Relaxed surfaces of WP4Si2 (P21/m)

Miller indices refer to the conventional cell with roughly a = 6.0 Å, b = 3.5 Å, c = 13.0 Å, beta = 98.9°. A slab's termination, or an adsorbate's site, needn't be the most stable one. Unless it was free, the lattice is the bulk crystal's, which may come from another functional.

A (001) slab (8 P, 4 Si and 2 W atoms), relaxed in r2SCAN:
14
Lattice="3.4325 0 0 0 6.0961 0 0 0 24.1634" pbc="T T F"
P 2.574 4.443 7.368
P 0.858 1.548 7.495
Si 0.858 5.542 8.27
Si 2.574 2.512 8.594
P 0.858 5.548 10.485
P 2.574 2.647 10.897
W 2.574 4.916 12.013
W 0.858 1.18 12.15
P 0.858 3.449 13.267
P 2.574 0.548 13.679
Si 0.858 3.584 15.57
Si 2.574 0.554 15.893
P 2.574 4.548 16.668
P 0.858 1.653 16.796
